Relaxed structures: Ir(111) on Al2SiO5(101) (andalusite structure)

The metal film is strained to fit the substrate, and the learned potential PET-MAD placed it. DFT then relaxed the substrate's upper half and the film's two nearest planes, with the rest of the film rigid.

The substrate's slab alone (16 Al, 40 O and 8 Si atoms), relaxed in r2SCAN+rVV10:
64
Lattice="0 7.8791 0 -9.5476 0 0 0 0 28.2321" pbc="T T F"
O -7.305 1.103 5.501
O -2.531 2.836 5.5
O -4.543 0.967 5.743
O -9.317 2.972 5.743
Al -6.015 0.348 6.413
Si -3.377 1.837 6.405
Si -8.151 2.102 6.405
Al -1.241 3.59 6.412
O -2.306 0.673 6.986
O -7.08 3.266 6.986
O -2.129 5.022 7.153
O -6.903 6.795 7.153
Al -7.286 5.05 7.292
Al -2.513 6.768 7.293
O -8.707 1.139 7.701
O -3.933 2.8 7.701
O -8.966 5.073 7.666
O -4.192 6.745 7.666
O -6.07 1.129 8.038
O -1.296 2.809 8.037
Al -0.879 1.085 8.238
Al -5.653 2.854 8.237
O -5.854 4.717 8.269
O -1.081 7.101 8.269
Al -7.319 0.048 8.715
Al -2.545 3.891 8.714
Si -4.902 5.906 8.825
Si -0.128 5.912 8.825
O -3.765 5.032 9.601
O -8.539 6.787 9.601
O -1.005 4.984 9.797
O -5.779 6.835 9.797
O -0.839 1.034 10.058
O -5.613 2.905 10.058
O -7.657 1.057 10.276
O -2.884 2.881 10.275
Si -6.51 1.969 11.016
Si -1.737 1.969 11.016
Al -4.069 4.01 11.166
Al -8.842 7.807 11.167
O -5.556 0.79 11.596
O -0.783 3.148 11.596
Al -0.968 5.017 11.636
Al -5.742 6.8 11.636
O -5.322 5.077 11.84
O -0.548 6.739 11.84
O -2.454 1.123 12.16
O -7.228 2.814 12.16
O -2.687 5.092 12.177
O -7.461 6.725 12.177
Al -4.121 1.123 12.566
Al -8.896 2.815 12.566
O -9.267 1.071 12.727
O -4.493 2.867 12.727
O -9.099 4.597 12.885
O -4.325 7.22 12.885
Al -5.369 4.298 13.468
Si -8.02 5.753 13.466
Si -3.245 6.063 13.467
Al -0.595 7.519 13.468
O -6.858 4.879 14.127
O -2.083 6.937 14.127
O -4.089 5.066 14.378
O -8.862 6.75 14.377

The strained film alone (48 Ir atoms), relaxed in r2SCAN+rVV10:
48
Lattice="0 7.8791 0 -9.5476 0 0 0 0 28.2321" pbc="T T F"
Ir -6.572 0.319 16.727
Ir -1.799 0.319 16.727
Ir -8.959 1.632 16.727
Ir -4.186 1.632 16.727
Ir -6.572 2.946 16.727
Ir -1.799 2.946 16.727
Ir -8.959 4.259 16.727
Ir -4.186 4.259 16.727
Ir -6.572 5.572 16.727
Ir -1.799 5.572 16.727
Ir -8.959 6.885 16.727
Ir -4.186 6.885 16.727
Ir -8.136 0.323 18.913
Ir -3.362 0.323 18.913
Ir -5.749 1.636 18.913
Ir -0.975 1.636 18.913
Ir -8.136 2.949 18.913
Ir -3.362 2.949 18.913
Ir -5.749 4.262 18.913
Ir -0.975 4.262 18.913
Ir -8.136 5.576 18.913
Ir -3.362 5.576 18.913
Ir -5.749 6.889 18.913
Ir -0.975 6.889 18.913
Ir -4.932 0.323 21.097
Ir -0.158 0.323 21.097
Ir -7.319 1.636 21.097
Ir -2.545 1.636 21.097
Ir -4.932 2.949 21.097
Ir -0.158 2.949 21.097
Ir -7.319 4.262 21.097
Ir -2.545 4.262 21.097
Ir -4.932 5.576 21.097
Ir -0.158 5.576 21.097
Ir -7.319 6.889 21.097
Ir -2.545 6.889 21.097
Ir -6.523 0.323 23.311
Ir -1.749 0.323 23.311
Ir -8.91 1.636 23.311
Ir -4.136 1.636 23.311
Ir -6.523 2.949 23.311
Ir -1.749 2.949 23.311
Ir -8.91 4.262 23.311
Ir -4.136 4.262 23.311
Ir -6.523 5.576 23.311
Ir -1.749 5.576 23.311
Ir -8.91 6.889 23.311
Ir -4.136 6.889 23.311
